Relaxed surfaces of CaIrGa3 (Pm-3m)

Miller indices refer to the conventional cell with roughly a = 6.4 Å. A slab's termination, or an adsorbate's site, needn't be the most stable one. Unless it was free, the lattice is the bulk crystal's, which may come from another functional.

A (110) slab (9 Ca, 27 Ga and 9 Ir atoms), relaxed in r2SCAN with the first 15 atoms held:
45
Lattice="6.3964 0 0 0 9.0459 0 0 0 26.6719" pbc="T T F"
Ga 1.355 4.523 12.033
Ga 5.041 4.523 12.033
Ir 0 2.261 12.378
Ca 3.198 2.261 12.378
Ir 0 6.784 12.378
Ca 3.198 6.784 12.378
Ga 1.355 0 12.722
Ga 5.041 0 12.722
Ir 3.198 0 14.639
Ga 1.355 1.917 14.639
Ga 5.041 1.917 14.639
Ca 0 4.523 14.639
Ga 3.198 4.523 14.639
Ga 1.355 7.129 14.639
Ga 5.041 7.129 14.639
Ga 1.245 0 7.425
Ga 5.152 0 7.425
Ca 3.198 2.256 7.604
Ca 3.198 6.79 7.604
Ir 0 2.238 8.042
Ir 0 6.807 8.042
Ga 1.264 4.523 8.163
Ga 5.133 4.523 8.163
Ca 0 0 10.144
Ga 3.198 0 10.065
Ga 1.403 2.613 10.101
Ga 4.993 2.613 10.101
Ir 3.198 4.523 10.065
Ga 1.403 6.433 10.101
Ga 4.993 6.433 10.101
Ga 1.324 0 16.644
Ga 5.072 0 16.644
Ir 0 2.272 16.84
Ir 0 6.774 16.84
Ca 3.198 2.285 16.897
Ca 3.198 6.761 16.897
Ga 1.284 4.523 17.307
Ga 5.112 4.523 17.307
Ir 3.198 4.523 18.93
Ga 3.198 0 19.069
Ga 1.394 2.71 19.327
Ga 5.002 2.71 19.327
Ga 1.394 6.336 19.327
Ga 5.002 6.336 19.327
Ca 0 0 19.41

A (110) slab (18 Ca, 54 Ga and 18 Ir atoms), relaxed in r2SCAN with the first 42 atoms held:
90
Lattice="9.0459 0 0 0 12.7928 0 0 0 28.5889" pbc="T T F"
Ga 4.523 1.355 12.033
Ga 4.523 5.041 12.033
Ga 4.523 7.752 12.033
Ga 4.523 11.437 12.033
Ir 2.261 0 12.378
Ir 6.784 0 12.378
Ca 2.261 3.198 12.378
Ca 6.784 3.198 12.378
Ir 2.261 6.396 12.378
Ir 6.784 6.396 12.378
Ca 2.261 9.595 12.378
Ca 6.784 9.595 12.378
Ga 0 1.355 12.722
Ga 0 5.041 12.722
Ga 0 7.752 12.722
Ga 0 11.437 12.722
Ca 4.523 0 14.639
Ga 1.917 1.355 14.639
Ga 7.129 1.355 14.639
Ir 0 3.198 14.639
Ga 4.523 3.198 14.639
Ga 1.917 5.041 14.639
Ga 7.129 5.041 14.639
Ca 4.523 6.396 14.639
Ga 1.917 7.752 14.639
Ga 7.129 7.752 14.639
Ir 0 9.595 14.639
Ga 4.523 9.595 14.639
Ga 1.917 11.437 14.639
Ga 7.129 11.437 14.639
Ga 0 1.355 16.556
Ga 0 5.041 16.556
Ga 0 7.752 16.556
Ga 0 11.437 16.556
Ir 2.261 0 16.9
Ir 6.784 0 16.9
Ca 2.261 3.198 16.9
Ca 6.784 3.198 16.9
Ir 2.261 6.396 16.9
Ir 6.784 6.396 16.9
Ca 2.261 9.595 16.9
Ca 6.784 9.595 16.9
Ga 0 0.027 7.147
Ga 0 6.424 7.147
Ca 2.027 3.186 7.726
Ca 7.019 3.186 7.726
Ca 2.027 9.583 7.726
Ca 7.019 9.583 7.726
Ir 2.339 0.009 8.041
Ir 6.707 0.009 8.041
Ga 4.523 1.33 8.04
Ir 2.339 6.405 8.041
Ir 6.707 6.405 8.041
Ga 4.523 7.726 8.04
Ga 4.523 5.072 8.229
Ga 4.523 11.469 8.229
Ca 0 0.096 10.006
Ca 0 6.492 10.006
Ga 2.682 1.365 10.109
Ga 6.364 1.365 10.109
Ir 4.523 3.204 10.106
Ga 2.553 4.982 10.11
Ga 6.493 4.982 10.11
Ga 2.682 7.762 10.109
Ga 6.364 7.762 10.109
Ir 4.523 9.6 10.106
Ga 2.553 11.379 10.11
Ga 6.493 11.379 10.11
Ga 0 3.332 10.245
Ga 0 9.728 10.245
Ga 4.523 1.464 17.09
Ga 4.523 7.86 17.09
Ga 4.523 5.247 17.414
Ga 4.523 11.643 17.414
Ir 4.523 3.339 19.03
Ga 0 3.826 19.03
Ir 4.523 9.735 19.03
Ga 0 10.222 19.03
Ga 3.038 1.229 19.272
Ga 6.008 1.229 19.272
Ga 2.327 4.929 19.293
Ga 6.719 4.929 19.293
Ga 3.038 7.625 19.272
Ga 6.008 7.625 19.272
Ga 2.327 11.326 19.293
Ga 6.719 11.326 19.293
Ca 0 0.579 19.359
Ca 0 6.976 19.359
Ga 4.523 5.556 20.323
Ga 4.523 11.953 20.323

A (111) slab (9 Ca, 27 Ga and 9 Ir atoms), relaxed in r2SCAN with the first 15 atoms held:
45
Lattice="9.0459 0 0 4.523 7.834 0 0 0 25.3163" pbc="T T F"
Ga 4.523 0.398 11.203
Ga 2.606 3.718 11.203
Ga 6.44 3.718 11.203
Ga 0 0 11.766
Ir 2.261 1.306 12.267
Ir 6.784 1.306 12.267
Ir 4.523 5.223 12.267
Ga 9.046 5.223 12.267
Ga 4.523 2.611 12.768
Ga 9.046 2.213 13.331
Ga 6.44 6.727 13.331
Ga 11.652 6.727 13.331
Ca 4.523 0 14.113
Ca 2.261 3.917 14.113
Ca 6.784 3.917 14.113
Ga 9.046 3.386 7.603
Ga 7.455 6.141 7.603
Ga 10.637 6.141 7.603
Ga 4.523 2.611 8.158
Ir 6.823 3.939 8.665
Ir 11.269 3.939 8.665
Ir 9.046 7.789 8.665
Ga 0 0 8.922
Ga 2.393 1.382 9.055
Ga 6.653 1.382 9.055
Ga 4.523 5.071 9.055
Ga 9.046 5.223 9.581
Ca 9.046 2.543 10.47
Ca 6.725 6.562 10.47
Ca 11.366 6.562 10.47
Ga 1.921 1.109 14.889
Ga 7.125 1.109 14.889
Ga 4.523 5.616 14.889
Ga 9.046 5.223 15.439
Ga 4.523 2.611 15.777
Ir 9.046 2.642 15.921
Ir 6.811 6.513 15.921
Ir 11.281 6.513 15.921
Ga 0 0 16.468
Ga 7.306 4.218 17.108
Ga 10.786 4.218 17.108
Ga 9.046 7.232 17.108
Ca 2.345 1.354 17.729
Ca 6.701 1.354 17.729
Ca 4.523 5.126 17.729

A (100) slab (6 Ca, 18 Ga and 6 Ir atoms), relaxed in r2SCAN with the first 11 atoms held:
30
Lattice="6.3964 0 0 0 6.3964 0 0 0 25.9701" pbc="T T F"
Ir 0 0 12.064
Ca 3.198 0 12.064
Ca 0 3.198 12.064
Ga 3.198 3.198 12.064
Ga 1.355 1.355 13.906
Ga 5.041 1.355 13.906
Ga 1.355 5.041 13.906
Ga 5.041 5.041 13.906
Ir 3.198 0 15.262
Ir 0 3.198 15.262
Ca 3.198 3.198 15.262
Ga 1.276 1.276 7.619
Ga 5.121 1.276 7.619
Ga 1.276 5.121 7.619
Ga 5.121 5.121 7.619
Ir 3.198 0 8.738
Ir 0 3.198 8.738
Ca 3.198 3.198 8.85
Ga 1.377 1.377 10.272
Ga 5.02 1.377 10.272
Ga 1.377 5.02 10.272
Ga 5.02 5.02 10.272
Ga 1.425 1.425 16.668
Ga 4.971 1.425 16.668
Ga 1.425 4.971 16.668
Ga 4.971 4.971 16.668
Ir 0 0 18.098
Ga 3.198 3.198 18.28
Ca 3.198 0 18.707
Ca 0 3.198 18.707

A (210) slab (12 Ca, 36 Ga and 12 Ir atoms), relaxed in r2SCAN with the first 22 atoms held:
60
Lattice="6.3964 0 0 0 14.3028 0 0 0 26.0264" pbc="T T F"
Ga 1.355 10.836 11.147
Ga 5.041 10.836 11.147
Ga 1.355 3.903 11.583
Ga 5.041 3.903 11.583
Ir 3.198 5.721 12.189
Ir 0 12.873 12.189
Ca 3.198 12.873 12.189
Ga 1.355 7.54 12.795
Ga 5.041 7.54 12.795
Ga 1.355 0.606 13.231
Ga 5.041 0.606 13.231
Ir 0 2.861 13.619
Ca 3.198 2.861 13.619
Ca 0 10.012 13.619
Ga 3.198 10.012 13.619
Ga 1.355 5.115 14.008
Ga 5.041 5.115 14.008
Ga 1.355 12.484 14.444
Ga 5.041 12.484 14.444
Ir 3.198 0 15.05
Ir 0 7.151 15.05
Ca 3.198 7.151 15.05
Ca 3.198 0.103 7.692
Ga 1.271 12.056 7.73
Ga 5.125 12.056 7.73
Ca 0 6.845 7.778
Ga 3.198 7.709 7.897
Ir 0 14.277 8.12
Ga 1.24 2.305 8.185
Ga 5.157 2.305 8.185
Ga 1.342 9.55 8.626
Ga 5.055 9.55 8.626
Ca 3.198 4.389 9.079
Ir 3.198 11.472 9.278
Ir 0 4.237 9.435
Ga 1.427 13.349 10.011
Ga 4.97 13.349 10.011
Ga 1.353 6.325 10.369
Ga 5.044 6.325 10.369
Ca 0 1.449 10.789
Ga 3.198 1.429 10.781
Ir 0 8.584 10.801
Ca 3.198 8.623 10.828
Ga 1.377 1.781 15.607
Ga 5.02 1.781 15.607
Ga 1.331 9.149 16.038
Ga 5.065 9.149 16.038
Ir 0 11.384 16.449
Ca 3.198 11.363 16.548
Ca 0 4.25 16.751
Ga 1.34 13.58 16.956
Ga 5.057 13.58 16.956
Ga 3.198 4.852 17.138
Ir 0 1.253 17.548
Ga 1.37 6.843 17.47
Ga 5.026 6.843 17.47
Ir 3.198 8.694 17.752
Ca 3.198 1.611 18.027
Ga 1.236 9.956 18.584
Ga 5.161 9.956 18.584

A (221) slab (15 Ca, 45 Ga and 15 Ir atoms), relaxed in r2SCAN with the first 29 atoms held:
75
Lattice="9.0459 0 0 4.523 13.5689 0 0 0 25.3559" pbc="T T F"
Ga 6.44 9.276 10.871
Ga 11.652 9.276 10.871
Ga 9.046 2.376 11.195
Ir 2.261 3.769 11.322
Ir 6.784 3.769 11.322
Ca 9.046 10.554 11.322
Ga 4.523 5.162 11.449
Ga 6.44 11.832 11.774
Ga 11.652 11.832 11.774
Ga 9.046 4.932 12.099
Ir 0 0 12.389
Ga 4.523 0 12.389
Ca 2.261 6.784 12.389
Ca 6.784 6.784 12.389
Ga 4.523 8.637 12.678
Ga 1.917 1.737 13.003
Ga 7.129 1.737 13.003
Ga 9.046 8.407 13.328
Ca 4.523 3.015 13.455
Ir 6.784 9.8 13.455
Ir 11.307 9.8 13.455
Ga 4.523 11.193 13.582
Ga 1.917 4.293 13.906
Ga 7.129 4.293 13.906
Ga 9.046 10.963 14.231
Ga 4.523 6.031 14.521
Ir 9.046 6.031 14.521
Ca 6.784 12.815 14.521
Ca 11.307 12.815 14.521
Ga 4.523 6.27 7.742
Ga 7.421 13.098 7.651
Ga 10.671 13.098 7.651
Ca 6.806 8.307 8.076
Ca 11.286 8.307 8.076
Ir 4.523 1.337 8.308
Ga 2.683 3.142 8.418
Ga 6.362 3.142 8.418
Ga 9.046 10.342 8.363
Ga 9.046 1.758 8.529
Ca 9.046 4.649 9.093
Ga 4.523 10.072 9.073
Ir 6.804 11.301 9.26
Ir 11.288 11.301 9.26
Ga 2.735 5.667 9.547
Ga 6.311 5.667 9.547
Ga 4.523 12.613 9.576
Ga 9.046 12.743 9.713
Ca 2.264 0.813 10.307
Ca 6.782 0.813 10.307
Ir 4.523 7.614 10.277
Ga 9.046 7.558 10.257
Ga 4.523 2.766 10.42
Ga 9.046 1.098 14.821
Ga 7.356 7.962 15.218
Ga 10.736 7.962 15.218
Ga 4.523 0.934 15.498
Ir 2.27 2.285 15.556
Ir 6.776 2.285 15.556
Ca 4.523 9.073 15.631
Ga 9.046 3.699 15.7
Ga 4.523 3.345 16.421
Ga 4.523 12.173 16.549
Ir 9.046 12.153 16.572
Ca 2.354 5.43 16.799
Ca 6.692 5.43 16.799
Ga 6.808 10.788 16.756
Ga 11.283 10.788 16.756
Ga 2.713 0.216 17.294
Ga 6.333 0.216 17.294
Ir 6.865 8.394 17.547
Ir 11.227 8.394 17.547
Ga 9.046 9.817 17.563
Ca 9.046 1.521 17.706
Ga 9.046 7.213 17.82
Ga 4.523 7.914 18.27
